Relaxed structures: amorphous Al61Si25B14 oxide

A learned potential made each cell by melting and quenching, and DFT then relaxed it at 0 K.

A cell of the glass, with its volume free (Al23B5O62Si10), relaxed in r2SCAN+rVV10:
100
Lattice="10.4269 0 0 0 10.4269 0 0 0 10.4269" pbc="T T T"
O 5.043 2.186 0.285
B 4.158 1.222 0.492
Al 6.602 4.997 0.521
O 8.383 5.108 0.538
O 10.029 7.342 0.596
Al 3.449 5.861 0.706
O 5.56 8.599 0.846
O 0.509 4.355 0.902
O 1.8 9.648 0.923
O 9.275 0.172 1.295
O 8.109 2.746 1.3
Al 8.435 6.7 1.424
Al 0.907 8.06 1.495
O 4.108 0.457 1.634
O 2.569 7.274 1.642
Al 9.435 4.077 1.73
O 6.504 6.286 1.823
O 6.186 3.885 2.047
B 6.949 2.778 2.211
O 3.682 5 2.213
Si 2.693 10.375 2.214
O 8.006 8.126 2.405
O 1.854 1.285 2.463
Al 6.161 8.153 2.454
Al 8.714 1.174 2.611
O 9.125 5.491 2.805
O 9.966 2.537 2.865
Al 5.382 5.308 2.957
O 0.336 8.451 3.04
O 7.051 1.782 3.067
O 4.738 7.149 3.223
Si 3.16 7.571 3.198
O 2.961 9.216 3.324
Si 1.03 2.233 3.517
Al 9.168 8.817 3.52
O 1.655 3.665 3.805
Al 2.822 4.879 3.772
O 6.07 9.248 3.806
O 8.913 0.079 4.061
O 2.417 6.548 4.19
Al 8.372 5.753 4.308
O 6.697 5.195 4.384
O 4.415 4.53 4.476
O 1.1 1.314 4.83
O 8.686 7.437 4.828
O 8.63 2.541 5.428
Al 5.799 9.396 5.45
Si 5.642 4.571 5.539
Al 8.607 0.765 5.719
O 9.057 4.928 5.679
O 6.68 0.509 5.948
Al 2.273 0.942 6.029
O 4.049 1.13 6.006
O 5.937 3.078 6.077
B 9.133 3.568 6.068
Si 8.278 7.952 6.334
O 6.678 8.085 6.39
O 9.055 9.362 6.391
Si 5.525 1.584 6.522
O 4.423 8.861 6.456
O 2.378 4.703 6.639
O 5.55 5.61 6.713
O 0.859 6.506 6.715
O 1.61 9.798 6.69
B 2.128 6.072 6.775
O 3.148 6.933 7.077
O 9.713 1.044 7.194
O 1.819 2.153 7.237
Al 9.91 5.551 7.237
Al 5.101 7.214 7.168
O 9.824 3.669 7.288
Al 2.866 8.678 7.264
O 8.772 6.965 7.524
Al 10.394 9.89 7.545
Si 2.508 3.543 7.75
O 5.794 1.397 8.136
Al 0.18 2.268 8.185
O 3.986 3.387 8.223
B 6.528 0.472 8.872
O 1.343 3.674 8.935
O 5.257 7.326 8.885
O 6.254 9.594 8.887
O 10.18 5.753 9.025
O 2.627 8.951 8.962
O 9.598 9.148 8.996
O 0.793 0.467 9.153
Al 9.265 7.405 9.354
Al 5.047 3.489 9.542
O 6.782 3.789 9.491
O 7.606 0.926 9.588
O 9.622 2.224 9.65
Si 6.16 8.242 9.834
Si 2.136 10.21 9.789
O 3.204 0.971 9.933
Al 7.977 2.641 9.948
Si 0.897 4.964 9.919
O 2.238 5.823 9.917
Al 9.416 0.334 10.02
O 7.628 7.482 10.078
O 4.873 5.079 10.38

A cell of the glass, with its volume free (Al23B5O62Si10), relaxed in r2SCAN+rVV10:
100
Lattice="10.5031 0 0 0 10.5031 0 0 0 10.5031" pbc="T T T"
O 0.911 9.298 0.078
O 2.471 3.056 0.169
Al 2.075 7.945 0.323
O 0.153 4.276 0.441
O 3.603 8.875 0.509
O 6.014 6.422 0.572
O 9.264 7.728 0.583
Si 5.691 1.244 1.115
O 5.022 2.695 1.08
Si 1.402 3.739 1.254
O 2.096 0.456 1.518
O 7.296 1.305 1.51
Al 10.32 8.685 1.568
B 6.36 5.989 1.805
Al 4.192 3.995 1.916
O 2.475 4.826 1.907
O 1.387 7.663 1.916
O 9.741 10.429 1.857
O 7.366 9.214 1.956
Al 3.548 9.86 1.997
Si 8.137 0.153 2.246
O 4.929 0.31 2.208
O 1.041 2.718 2.436
O 5.652 4.972 2.388
O 7.377 6.582 2.473
Al 1.848 6.212 2.914
Si 7.83 8.034 2.961
Al 1.416 1.187 3.051
O 0.262 5.608 3.287
O 9.457 8.374 3.274
O 2.983 9.176 3.474
O 4.245 3.377 3.643
O 8.129 0.219 3.898
Al 5.824 4.233 4.086
O 3.086 6.143 4.064
O 2.881 1.092 4.189
O 0.344 0.631 4.394
O 7.344 3.603 4.449
O 7.154 8.251 4.446
Al 9.564 9.874 4.418
Si 10.212 6.108 4.684
Si 3.377 10.072 4.741
O 8.592 6.189 4.755
O 5.693 5.826 4.924
Al 3.365 2.635 5.123
O 0.602 7.355 5.167
O 4.899 9.96 5.181
Al 3.985 5.62 5.408
Al 8.548 4.194 5.515
Al 7.076 6.678 5.588
Al 6.502 9.492 5.552
O 1.637 2.986 5.674
Al 0.367 1.751 5.842
O 10.265 4.83 5.757
O 9.218 2.497 5.959
O 4.401 3.916 5.982
O 2.369 9.681 6.032
O 9.856 9.411 6.188
Al 0.937 8.565 6.322
O 3.857 7.117 6.499
O 7.498 0.048 6.553
O 3.797 1.564 6.629
O 2.443 5.371 6.656
O 6.424 8.003 6.697
O 7.655 5.266 6.778
Al 1.04 4.279 6.888
Al 7.948 1.758 6.995
B 2.647 6.663 6.963
O 1.036 0.86 7.362
O 6.526 2.567 7.37
Al 4.853 2.874 7.37
Al 2.854 0.335 7.494
O 1.747 7.507 7.539
Al 4.924 8.012 7.583
Al 8.794 9.901 7.596
O 4.252 9.576 7.988
O 9.276 1.06 8.058
O 0.402 2.991 8.123
O 0.463 5.403 8.274
B 0.163 1.55 8.39
Si 7.581 5.084 8.402
O 10.262 7.673 8.609
O 3.796 3.198 8.706
B 0.852 6.744 8.686
O 6.015 4.897 8.805
O 8.535 3.919 8.914
O 8.202 9.063 8.949
O 4.662 7.127 9.043
O 8 6.461 9.129
Al 10.2 4.155 9.304
O 2.722 0.315 9.381
Si 8.903 7.739 9.529
Al 4.288 9.933 9.705
O 0.385 1.291 9.797
Si 5.18 5.836 9.824
O 1.734 6.694 9.76
B 3.466 3.635 9.901
O 5.517 0.486 10.188
Si 1.462 0.327 10.454
O 4.063 4.811 10.479

A cell of the glass, with its volume free (Al23B5O60Si9), relaxed in r2SCAN+rVV10:
97
Lattice="10.502 0 0 0 10.502 0 0 0 10.502" pbc="T T T"
O 7.283 0.521 0.02
Al 3.811 5.339 0.013
Al 8.126 2.108 0.147
Si 2.353 10.295 0.114
Al 4.343 8.252 0.189
O 1.85 2.752 0.299
O 0.82 0.123 0.481
B 6.468 4.218 0.474
O 2.671 8.727 0.583
O 9.717 2.247 0.754
O 5.245 4.643 0.812
Al 5.912 10.262 0.899
O 3.262 0.783 1.065
O 8.677 8.203 1.092
O 7.056 3.128 1.256
Si 10.496 1.081 1.517
Al 1.895 7.139 1.518
Si 2.627 2.19 1.62
O 3.189 5.847 1.594
O 5.306 8.62 1.586
O 0.299 6.94 2.158
O 9.445 0.212 2.303
O 5.669 0.812 2.273
O 3.552 3.228 2.334
Si 9.251 7.314 2.317
O 1.261 1.713 2.552
O 8.244 6.093 2.62
B 6.961 3.163 2.679
Al 4.332 4.784 2.755
O 5.288 6.421 3.148
O 2.726 7.929 3.087
O 6.187 4.144 3.199
Al 4.664 8.083 3.196
O 7.758 2.377 3.419
Si 4.977 0.411 3.682
Al 6.921 5.775 3.656
O 9.283 8.232 3.743
O 3.425 0.776 3.847
Al 9.51 10.024 3.871
O 5.333 9.415 4.055
Al 1.764 0.936 4.27
O 0.63 10.195 4.379
B 2.639 7.73 4.461
O 3.896 4.824 4.551
O 8.258 0.227 4.819
Si 7.466 1.588 4.83
O 5.793 1.301 4.877
O 3.885 7.611 5.007
Al 10.17 7.441 5.088
O 10.042 5.764 5.197
Al 4.911 6.17 5.232
O 6.633 6.129 5.302
O 1.525 7.699 5.283
O 1.745 1.73 5.88
O 7.551 2.464 6.159
Al 3.501 4.261 6.205
O 1.732 4.15 6.448
O 9.74 8.37 6.503
Al 5.117 1.462 6.59
B 1.191 2.808 6.638
O 10.292 2.992 6.574
Al 10.474 4.906 6.596
O 3.799 0.243 6.784
O 4.361 2.941 6.798
O 4.251 5.751 6.876
Al 1.604 8.053 7.098
O 1.096 9.853 7.162
Al 2.228 0.718 7.434
Al 8.714 2.86 7.377
O 8.993 0.291 7.619
O 8.88 4.649 7.565
Si 10.008 9.57 7.556
O 0.833 6.465 7.69
O 5.572 8.412 7.675
O 5.972 0.567 7.863
O 3.137 8.244 7.88
Al 4.405 7.05 7.974
O 1.628 2.327 8.121
Al 4.505 9.87 8.183
O 6.942 6.714 8.333
B 6.761 8.034 8.264
Al 7.528 0.412 8.662
Al 8.06 5.511 8.795
O 8.091 2.209 8.894
O 7.597 8.919 8.921
O 10.253 8.93 9.036
O 2.781 0.101 9.082
O 0.526 4.406 9.191
Si 1.832 3.434 9.348
O 3.162 4.329 9.271
Si 0.508 6.048 9.258
O 9.408 6.455 9.554
O 4.458 6.793 9.738
Al 8.974 8.205 9.917
O 5.004 9.674 9.922
O 7.26 4.561 9.978
O 1.533 6.599 10.313

A cell of the glass, with its volume free (Al23B5O62Si10), relaxed in r2SCAN+rVV10:
100
Lattice="10.8004 0 0 0 10.8004 0 0 0 10.8004" pbc="T T T"
Al 10.042 5.341 0.072
O 1.897 7.736 0.244
O 2.784 10.113 0.192
Al 8.951 10.443 0.219
O 9.763 3.515 0.257
Si 5.513 7.102 0.299
Al 0.102 2.144 0.428
O 2.825 4.664 0.366
O 7.249 0.173 0.488
Al 8.642 7.785 0.52
O 6.795 8.126 0.72
O 8.774 6.216 1.501
O 9.051 9.256 1.539
Al 6.394 9.739 1.507
O 0.273 5.225 1.72
O 4.986 6.633 1.748
O 4.752 9.706 1.81
Si 3.238 10.255 1.766
Al 2.028 4.852 1.891
Al 1.656 7.81 1.982
O 0.575 1.89 2.13
O 3.151 0.951 2.274
Si 9.935 6.01 2.628
O 2.587 6.404 2.62
O 2.226 9.282 2.613
O 0.064 7.411 2.928
O 9.45 0.798 3.025
O 2.252 3.649 3.075
Si 4.198 6.369 3.1
Al 8.878 9.999 3.135
B 10.705 1.236 3.15
O 7.079 9.873 3.23
Al 2.204 1.901 3.314
O 4.442 4.983 3.824
O 9.34 5.485 3.969
O 4.508 7.553 4.142
O 0.785 1.066 4.237
B 10.592 8.026 4.246
O 9.774 9.09 4.248
Al 3.211 4.022 4.575
Si 6.365 10.186 4.728
O 4.906 10.749 4.656
O 3.338 2.268 4.802
O 6.726 4.57 5.249
Al 8.452 4.801 5.286
O 0.266 7.485 5.349
O 7.411 0.249 5.533
O 9.114 3.242 5.613
O 2.086 4.833 5.56
O 6.289 8.701 5.571
Si 4.836 7.8 5.686
Al 3.956 0.921 5.752
Al 0.795 0.565 6.062
O 2.501 0.08 6.151
O 9.834 0.876 6.457
O 5.709 6.624 6.503
O 3.62 8.347 6.482
Si 5.94 4.94 6.571
O 8.47 6.254 6.553
O 0.814 2.352 6.699
Si 9.918 2.59 6.84
Al 1.333 4.062 6.83
O 4.428 4.278 6.79
Al 7.404 7.726 6.799
Al 10.46 8.328 6.776
O 8.787 8.962 6.782
Al 8.442 10.73 6.864
O 0.681 9.707 6.978
O 10.513 4.418 7.32
Al 2.47 9.421 7.271
O 4.644 1.022 7.363
O 6.753 4.636 7.905
Al 9.553 5.744 7.903
B 3.91 4.028 8.057
O 10.568 7.17 8.095
O 9.149 2.426 8.253
O 2.498 4.17 8.268
O 6.916 8.336 8.379
B 4.427 0.344 8.531
O 7.602 10.72 8.529
O 3.545 10.042 8.615
O 2.057 8.269 8.77
B 7.665 9.306 8.913
O 4.552 3.745 9.17
O 8.885 5.144 9.43
Al 6.147 4.333 9.507
Al 8.764 3.357 9.619
Al 0.814 7.237 9.617
O 5.099 0.652 9.661
Al 6.721 1.083 9.817
O 0.808 5.358 9.786
Si 1.953 4.164 9.917
O 8.592 9.077 9.903
O 7.096 2.837 9.975
Si 3.045 8.846 10.008
O 1.369 2.714 10.18
O 4.429 7.974 10.254
O 6.114 5.824 10.369
O 10.055 0.804 10.612
O 10.174 7.181 10.665

A cell of the glass, with its volume free (Al24B6O63Si9), relaxed in r2SCAN+rVV10:
102
Lattice="10.7142 0 0 0 10.7142 0 0 0 10.7142" pbc="T T T"
Al 9.017 4.135 0.047
B 5.21 7.198 0.028
O 6.688 0.623 0.105
O 0.971 7.249 0.252
O 3.52 0.034 0.356
O 9.013 7.597 0.456
O 0.337 0.89 0.683
O 7.575 5.198 0.709
Al 7.505 6.911 1.032
O 1.488 4.875 1.236
O 5.873 2.983 1.435
Al 4.19 3.526 1.445
O 5.52 6.947 1.36
Al 6.259 1.211 1.64
O 8.738 3.204 1.614
Si 1.332 6.442 1.647
Si 3.326 0.694 1.837
O 3.095 2.278 1.774
Al 7.175 4.024 1.913
O 2.706 7.068 2.148
O 10.383 9.489 2.135
Si 0.434 0.172 2.168
O 2.035 0.011 2.546
O 4.832 0.615 2.619
Al 4.256 6.655 2.621
O 4.272 4.805 2.706
O 0.117 6.643 2.685
O 8.084 6.996 2.777
Al 9.801 8.031 2.82
O 7.33 1.373 3.032
Al 8.97 2.092 3.028
O 10.408 1.205 3.168
O 7.219 4.861 3.497
B 8.03 5.986 3.712
O 4.806 7.731 3.812
O 5.539 2.967 4.196
Si 4.28 4.079 4.204
Al 5.694 1.072 4.406
O 8.889 3.173 4.479
O 9.527 8.299 4.529
O 3.003 3.225 4.564
O 6.03 10.088 4.676
Al 7.133 3.483 4.922
O 8.793 5.968 4.869
Si 5.483 8.623 4.914
O 4.776 5.253 5.137
O 2.383 6.247 5.168
O 0.652 4.548 5.306
B 1.122 5.81 5.386
B 9.617 7.233 5.357
O 7.03 1.76 5.646
O 6.618 7.804 5.693
O 4.291 1.01 5.759
Al 10.089 3.492 5.762
O 0.257 6.862 5.868
O 4.17 8.842 6.016
Al 3.107 2.353 6.051
Al 3.316 7.25 6.224
O 6.891 4.564 6.347
O 1.579 1.631 6.545
O 8.343 10.28 6.467
Si 8.122 1.094 6.642
Al 7.796 8.684 6.621
Al 8.257 5.693 6.73
O 8.949 7.366 6.672
O 9.511 2.002 6.75
Al 5.12 4.905 6.815
O 0.671 9.689 6.824
Al 4.258 10.389 6.908
O 3.997 3.476 7.164
O 9.36 4.373 7.182
O 4.39 6.425 7.375
Al 0.523 8.02 7.36
Si 1.251 0.32 7.453
O 2.23 7.606 7.635
O 2.822 10.69 8.025
O 7.617 1.575 8.17
Al 8.925 2.96 8.266
O 7.213 8.522 8.262
O 7.42 6.098 8.426
O 5.243 10.498 8.392
O 5.598 4.615 8.702
Al 3.203 6.603 8.727
O 0.4 0.685 8.782
O 10.362 7.685 8.802
B 6.892 4.839 8.929
O 2.517 5.015 8.876
B 7.035 7.411 8.889
Al 4.08 3.629 8.979
Al 6.286 1.017 9.212
O 4.71 1.984 9.339
O 7.787 3.902 9.331
Al 3.826 0.429 9.447
O 9.825 2.696 9.797
O 1.72 2.66 9.906
Si 0.432 1.705 10.035
O 4.076 7.245 10.089
O 10.063 5.378 10.175
Si 10.244 7.01 10.244
O 6.504 7.379 10.18
Al 2.017 4.318 10.425
O 3.824 4.19 10.655
